Relaxed structures from a DFT study of SiH4 adsorbed on bare α-quartz SiO2(0001), closed by siloxane bridges

They can include metastable forms and reference structures, such as a clean host or a free molecule. Learned potentials proposed many of the starting structures, and made any amorphous part.

A slab (H18O77Si36), relaxed in r2SCAN+rVV10 with the first 56 atoms held:
131
Lattice="12.8783 0 0 -6.4392 11.153 0 0 0 25" pbc="T T F"
O 4.898 0.035 5
H 0.004 0.703 5.009
O 0.299 1.628 5
H 8.283 2.296 5.009
O 8.578 3.221 5
H 3.683 3.89 5.009
O 3.978 4.815 5
H -0.916 5.483 5.009
O -0.621 6.408 5
H 7.363 7.076 5.009
O 7.658 8.001 5
H 2.764 8.669 5.009
O 3.058 9.595 5
H -1.836 10.263 5.009
H 6.634 0.006 5.192
H 2.035 1.599 5.192
H 10.314 3.192 5.192
H 5.714 4.786 5.192
H 1.115 6.379 5.192
H -3.485 7.972 5.192
H 4.794 9.565 5.192
O 7.541 0.274 5.441
O 2.942 1.867 5.441
O -1.658 3.46 5.441
O 6.621 5.053 5.441
O 2.022 6.647 5.441
O -2.578 8.24 5.441
O 5.701 9.833 5.441
Si 4.106 0.968 6.098
Si -0.493 2.562 6.098
Si 7.786 4.155 6.098
Si 3.187 5.748 6.098
Si -1.413 7.341 6.098
Si 6.866 8.935 6.098
Si 2.267 10.528 6.098
O 9.677 0.513 6.697
O 5.077 2.107 6.697
O 0.478 3.7 6.697
O 8.757 5.293 6.697
O 4.157 6.887 6.697
O -0.442 8.48 6.697
O -5.042 10.073 6.697
O -0.869 1.538 7.291
O 7.41 3.131 7.291
O 2.81 4.724 7.291
O -1.789 6.317 7.291
O 6.49 7.911 7.291
O 1.891 9.504 7.291
O -2.709 11.097 7.291
Si 10.744 0.739 7.89
Si 6.144 2.333 7.89
Si 1.545 3.926 7.89
Si -3.054 5.519 7.89
Si 5.224 7.113 7.89
Si 0.625 8.706 7.89
Si -3.974 10.299 7.89
O 6.543 0.879 8.453
O 1.945 2.474 8.457
O 10.224 4.066 8.457
O 5.623 5.66 8.457
O 1.024 7.253 8.457
O -3.575 8.846 8.457
O 4.708 10.44 8.454
O 10.155 1.574 9.135
O 5.555 3.167 9.135
O 0.952 4.761 9.133
O -3.646 6.353 9.133
O 4.635 7.948 9.134
O 0.035 9.541 9.134
O -4.564 11.134 9.134
Si 1.862 1.481 9.719
Si 10.142 3.074 9.719
Si 5.542 4.668 9.719
Si 0.941 6.261 9.718
Si -3.659 7.854 9.718
Si 4.624 9.449 9.717
Si 0.022 11.042 9.716
O 7.705 0.25 10.684
O 0.55 1.586 10.668
O 3.105 1.837 10.689
O 8.83 3.18 10.668
O -1.493 3.43 10.689
O 4.23 4.773 10.669
O 6.786 5.023 10.689
O -0.37 6.367 10.669
O 2.185 6.613 10.688
O 7.907 7.96 10.668
O -2.415 8.207 10.688
O 3.309 9.557 10.662
O 5.865 9.804 10.69
O -1.29 11.148 10.666
Si 7.831 0.322 12.299
Si 0.507 1.434 12.294
Si 3.232 1.912 12.304
Si 8.788 3.026 12.293
Si -1.367 3.506 12.304
Si 4.188 4.62 12.294
Si 6.912 5.098 12.304
Si -0.411 6.215 12.294
Si 2.313 6.691 12.302
Si 7.865 7.807 12.293
Si -2.288 8.285 12.303
Si 3.268 9.399 12.287
Si 5.99 9.879 12.305
Si -1.333 10.994 12.291
O 8.864 1.474 12.706
O 4.264 3.068 12.708
O -0.335 4.663 12.708
O 7.943 6.255 12.707
O 3.348 7.847 12.697
O -1.256 9.442 12.702
O -5.858 11.035 12.71
O 1.915 10.051 12.84
O 3.76 0.495 12.854
O 6.378 0.599 12.932
O -0.839 2.09 12.855
O 1.778 2.191 12.934
O 7.441 3.681 12.854
O 10.058 3.785 12.934
O 2.841 5.275 12.855
O 5.459 5.377 12.934
O -1.758 6.87 12.857
O 0.861 6.973 12.934
O 6.519 8.462 12.855
O -3.742 8.565 12.933
O 4.534 10.159 12.933
H 0.136 9.384 15.326
H 2.452 8.696 15.508
H 1.87 11.039 15.676
Si 1.432 9.658 15.989
H 1.281 9.515 17.456

A slab (H18O77Si36), relaxed in r2SCAN+rVV10 with the first 56 atoms held:
131
Lattice="12.8783 0 0 -6.4392 11.153 0 0 0 25" pbc="T T F"
O 4.898 0.035 5
H 0.004 0.703 5.009
O 0.299 1.628 5
H 8.283 2.296 5.009
O 8.578 3.221 5
H 3.683 3.89 5.009
O 3.978 4.815 5
H -0.916 5.483 5.009
O -0.621 6.408 5
H 7.363 7.076 5.009
O 7.658 8.001 5
H 2.764 8.669 5.009
O 3.058 9.595 5
H -1.836 10.263 5.009
H 6.634 0.006 5.192
H 2.035 1.599 5.192
H 10.314 3.192 5.192
H 5.714 4.786 5.192
H 1.115 6.379 5.192
H -3.485 7.972 5.192
H 4.794 9.565 5.192
O 7.541 0.274 5.441
O 2.942 1.867 5.441
O -1.658 3.46 5.441
O 6.621 5.053 5.441
O 2.022 6.647 5.441
O -2.578 8.24 5.441
O 5.701 9.833 5.441
Si 4.106 0.968 6.098
Si -0.493 2.562 6.098
Si 7.786 4.155 6.098
Si 3.187 5.748 6.098
Si -1.413 7.341 6.098
Si 6.866 8.935 6.098
Si 2.267 10.528 6.098
O 9.677 0.513 6.697
O 5.077 2.107 6.697
O 0.478 3.7 6.697
O 8.757 5.293 6.697
O 4.157 6.887 6.697
O -0.442 8.48 6.697
O -5.042 10.073 6.697
O -0.869 1.538 7.291
O 7.41 3.131 7.291
O 2.81 4.724 7.291
O -1.789 6.317 7.291
O 6.49 7.911 7.291
O 1.891 9.504 7.291
O -2.709 11.097 7.291
Si 10.744 0.739 7.89
Si 6.144 2.333 7.89
Si 1.545 3.926 7.89
Si -3.054 5.519 7.89
Si 5.224 7.113 7.89
Si 0.625 8.706 7.89
Si -3.974 10.299 7.89
O 6.546 0.881 8.457
O 1.945 2.474 8.457
O 10.224 4.067 8.458
O 5.623 5.661 8.458
O 1.024 7.253 8.455
O -3.575 8.846 8.457
O 4.707 10.44 8.456
O 10.154 1.574 9.134
O 5.554 3.168 9.134
O 0.952 4.76 9.133
O -3.646 6.354 9.133
O 4.634 7.948 9.134
O 0.036 9.541 9.134
O -4.564 11.134 9.134
Si 1.862 1.482 9.719
Si 10.141 3.074 9.719
Si 5.541 4.668 9.719
Si 0.941 6.26 9.716
Si -3.659 7.854 9.718
Si 4.623 9.449 9.718
Si 0.023 11.042 9.719
O 7.705 0.243 10.691
O 0.55 1.586 10.669
O 3.105 1.838 10.69
O 8.829 3.179 10.669
O -1.494 3.43 10.69
O 4.23 4.772 10.67
O 6.785 5.022 10.69
O -0.372 6.366 10.665
O 2.186 6.613 10.684
O 7.908 7.959 10.668
O -2.415 8.207 10.688
O 3.31 9.558 10.666
O 5.866 9.802 10.69
O -1.29 11.15 10.667
Si 7.831 0.318 12.306
Si 0.507 1.434 12.294
Si 3.231 1.912 12.305
Si 8.787 3.026 12.294
Si -1.367 3.506 12.305
Si 4.187 4.62 12.295
Si 6.912 5.098 12.305
Si -0.413 6.214 12.29
Si 2.316 6.692 12.298
Si 7.866 7.806 12.294
Si -2.288 8.285 12.303
Si 3.268 9.401 12.291
Si 5.992 9.878 12.305
Si -1.333 10.995 12.292
O 8.863 1.474 12.71
O 4.262 3.069 12.71
O -0.335 4.663 12.707
O 7.943 6.255 12.708
O 3.349 7.848 12.697
O -1.256 9.442 12.701
O -5.855 11.035 12.708
O 3.76 0.496 12.855
O 6.377 0.597 12.936
O -0.839 2.09 12.856
O 1.778 2.192 12.935
O 7.44 3.682 12.856
O 10.058 3.785 12.935
O 2.84 5.277 12.855
O 5.458 5.378 12.936
O -1.757 6.87 12.856
O 0.859 6.978 12.923
O 6.52 8.462 12.856
O -3.741 8.565 12.934
O 1.921 10.054 12.855
O 4.538 10.159 12.934
H 0.068 8.91 15.261
H 2.146 7.696 15.549
H 0.027 6.547 15.799
Si 0.743 7.828 16.012
H 0.739 8.153 17.459

A slab (H18O77Si36), relaxed in r2SCAN+rVV10 with the first 56 atoms held:
131
Lattice="12.8783 0 0 -6.4392 11.153 0 0 0 25" pbc="T T F"
O 4.898 0.035 5
H 0.004 0.703 5.009
O 0.299 1.628 5
H 8.283 2.296 5.009
O 8.578 3.221 5
H 3.683 3.89 5.009
O 3.978 4.815 5
H -0.916 5.483 5.009
O -0.621 6.408 5
H 7.363 7.076 5.009
O 7.658 8.001 5
H 2.764 8.669 5.009
O 3.058 9.595 5
H -1.836 10.263 5.009
H 6.634 0.006 5.192
H 2.035 1.599 5.192
H 10.314 3.192 5.192
H 5.714 4.786 5.192
H 1.115 6.379 5.192
H -3.485 7.972 5.192
H 4.794 9.565 5.192
O 7.541 0.274 5.441
O 2.942 1.867 5.441
O -1.658 3.46 5.441
O 6.621 5.053 5.441
O 2.022 6.647 5.441
O -2.578 8.24 5.441
O 5.701 9.833 5.441
Si 4.106 0.968 6.098
Si -0.493 2.562 6.098
Si 7.786 4.155 6.098
Si 3.187 5.748 6.098
Si -1.413 7.341 6.098
Si 6.866 8.935 6.098
Si 2.267 10.528 6.098
O 9.677 0.513 6.697
O 5.077 2.107 6.697
O 0.478 3.7 6.697
O 8.757 5.293 6.697
O 4.157 6.887 6.697
O -0.442 8.48 6.697
O -5.042 10.073 6.697
O -0.869 1.538 7.291
O 7.41 3.131 7.291
O 2.81 4.724 7.291
O -1.789 6.317 7.291
O 6.49 7.911 7.291
O 1.891 9.504 7.291
O -2.709 11.097 7.291
Si 10.744 0.739 7.89
Si 6.144 2.333 7.89
Si 1.545 3.926 7.89
Si -3.054 5.519 7.89
Si 5.224 7.113 7.89
Si 0.625 8.706 7.89
Si -3.974 10.299 7.89
O 6.544 0.881 8.457
O 1.944 2.473 8.456
O 10.223 4.066 8.457
O 5.624 5.66 8.457
O 1.024 7.253 8.457
O -3.573 8.847 8.456
O 4.704 10.439 8.456
O 10.154 1.574 9.134
O 5.553 3.168 9.133
O 0.955 4.761 9.134
O -3.644 6.354 9.134
O 4.634 7.947 9.134
O 0.035 9.541 9.134
O -4.564 11.134 9.134
Si 1.861 1.481 9.718
Si 10.141 3.074 9.719
Si 5.54 4.668 9.718
Si 0.941 6.261 9.719
Si -3.657 7.854 9.718
Si 4.621 9.448 9.718
Si 0.022 11.041 9.719
O 7.704 0.243 10.69
O 0.549 1.586 10.668
O 3.105 1.838 10.688
O 8.828 3.179 10.668
O -1.495 3.431 10.689
O 4.228 4.774 10.668
O 6.784 5.022 10.689
O -0.372 6.366 10.669
O 2.184 6.617 10.69
O 7.908 7.959 10.666
O -2.415 8.21 10.69
O 3.308 9.553 10.668
O 5.864 9.805 10.688
O -1.291 11.145 10.668
Si 7.83 0.319 12.305
Si 0.506 1.434 12.293
Si 3.231 1.913 12.303
Si 8.785 3.026 12.293
Si -1.369 3.505 12.304
Si 4.186 4.621 12.293
Si 6.91 5.098 12.304
Si -0.414 6.213 12.294
Si 2.31 6.693 12.305
Si 7.864 7.805 12.291
Si -2.29 8.285 12.306
Si 3.266 9.401 12.294
Si 5.989 9.877 12.303
Si -1.334 10.993 12.293
O 8.861 1.475 12.709
O 4.262 3.07 12.708
O -0.338 4.662 12.709
O 7.942 6.254 12.707
O 3.342 7.849 12.709
O -1.26 9.442 12.711
O -5.854 11.034 12.705
O 6.515 8.458 12.848
O 3.758 0.497 12.852
O 6.376 0.598 12.935
O -0.842 2.087 12.852
O 1.777 2.192 12.933
O 7.438 3.682 12.855
O 10.056 3.785 12.935
O 2.839 5.277 12.856
O 5.457 5.379 12.934
O -1.761 6.869 12.856
O 0.856 6.971 12.935
O -3.745 8.565 12.934
O 1.919 10.056 12.855
O 4.537 10.16 12.934
H -4.082 10.723 15.368
H 6.555 9.815 15.528
H 0.453 1.056 15.563
Si -5.42 10.902 15.976
H -5.309 10.864 17.452

A slab (H18O77Si36), relaxed in r2SCAN+rVV10 with the first 56 atoms held:
131
Lattice="12.8783 0 0 -6.4392 11.153 0 0 0 25" pbc="T T F"
O 4.898 0.035 5
H 0.004 0.703 5.009
O 0.299 1.628 5
H 8.283 2.296 5.009
O 8.578 3.221 5
H 3.683 3.89 5.009
O 3.978 4.815 5
H -0.916 5.483 5.009
O -0.621 6.408 5
H 7.363 7.076 5.009
O 7.658 8.001 5
H 2.764 8.669 5.009
O 3.058 9.595 5
H -1.836 10.263 5.009
H 6.634 0.006 5.192
H 2.035 1.599 5.192
H 10.314 3.192 5.192
H 5.714 4.786 5.192
H 1.115 6.379 5.192
H -3.485 7.972 5.192
H 4.794 9.565 5.192
O 7.541 0.274 5.441
O 2.942 1.867 5.441
O -1.658 3.46 5.441
O 6.621 5.053 5.441
O 2.022 6.647 5.441
O -2.578 8.24 5.441
O 5.701 9.833 5.441
Si 4.106 0.968 6.098
Si -0.493 2.562 6.098
Si 7.786 4.155 6.098
Si 3.187 5.748 6.098
Si -1.413 7.341 6.098
Si 6.866 8.935 6.098
Si 2.267 10.528 6.098
O 9.677 0.513 6.697
O 5.077 2.107 6.697
O 0.478 3.7 6.697
O 8.757 5.293 6.697
O 4.157 6.887 6.697
O -0.442 8.48 6.697
O -5.042 10.073 6.697
O -0.869 1.538 7.291
O 7.41 3.131 7.291
O 2.81 4.724 7.291
O -1.789 6.317 7.291
O 6.49 7.911 7.291
O 1.891 9.504 7.291
O -2.709 11.097 7.291
Si 10.744 0.739 7.89
Si 6.144 2.333 7.89
Si 1.545 3.926 7.89
Si -3.054 5.519 7.89
Si 5.224 7.113 7.89
Si 0.625 8.706 7.89
Si -3.974 10.299 7.89
O 6.544 0.881 8.457
O 1.946 2.473 8.454
O 10.223 4.066 8.457
O 5.624 5.661 8.457
O 1.024 7.253 8.457
O -3.575 8.847 8.458
O 4.704 10.44 8.457
O 10.154 1.574 9.134
O 5.554 3.168 9.134
O 0.956 4.76 9.135
O -3.644 6.354 9.134
O 4.631 7.947 9.133
O 0.035 9.541 9.134
O -4.564 11.134 9.134
Si 1.862 1.482 9.716
Si 10.141 3.074 9.719
Si 5.542 4.668 9.719
Si 0.943 6.261 9.719
Si -3.657 7.854 9.719
Si 4.62 9.447 9.718
Si 0.023 11.041 9.719
O 7.705 0.243 10.69
O 0.549 1.59 10.664
O 3.106 1.838 10.686
O 8.828 3.179 10.668
O -1.495 3.432 10.689
O 4.229 4.774 10.669
O 6.785 5.023 10.69
O -0.37 6.365 10.669
O 2.186 6.617 10.689
O 7.909 7.959 10.67
O -2.413 8.209 10.69
O 3.309 9.554 10.669
O 5.865 9.798 10.688
O -1.29 11.146 10.667
Si 7.83 0.319 12.305
Si 0.506 1.434 12.288
Si 3.232 1.913 12.301
Si 8.786 3.026 12.294
Si -1.368 3.505 12.304
Si 4.187 4.62 12.294
Si 6.911 5.098 12.305
Si -0.412 6.212 12.294
Si 2.312 6.692 12.305
Si 7.867 7.806 12.295
Si -2.287 8.284 12.305
Si 3.268 9.401 12.294
Si 5.993 9.877 12.303
Si -1.333 10.992 12.292
O 8.861 1.475 12.709
O 4.263 3.068 12.708
O -0.336 4.661 12.709
O 7.942 6.255 12.709
O 3.344 7.849 12.708
O -1.256 9.441 12.709
O -5.852 11.034 12.698
O 3.757 0.494 12.849
O 6.376 0.598 12.934
O -0.841 2.087 12.852
O 1.777 2.191 12.93
O 7.439 3.682 12.855
O 10.056 3.785 12.935
O 2.84 5.276 12.855
O 5.457 5.378 12.935
O -1.758 6.868 12.856
O 0.859 6.971 12.935
O 6.521 8.463 12.857
O -3.74 8.564 12.935
O 1.921 10.056 12.856
O 4.539 10.159 12.934
H -4.17 10.382 15.37
H 0.651 1.012 15.619
H 3.017 1.501 15.754
Si 1.969 0.501 16.067
H 1.931 0.272 17.53
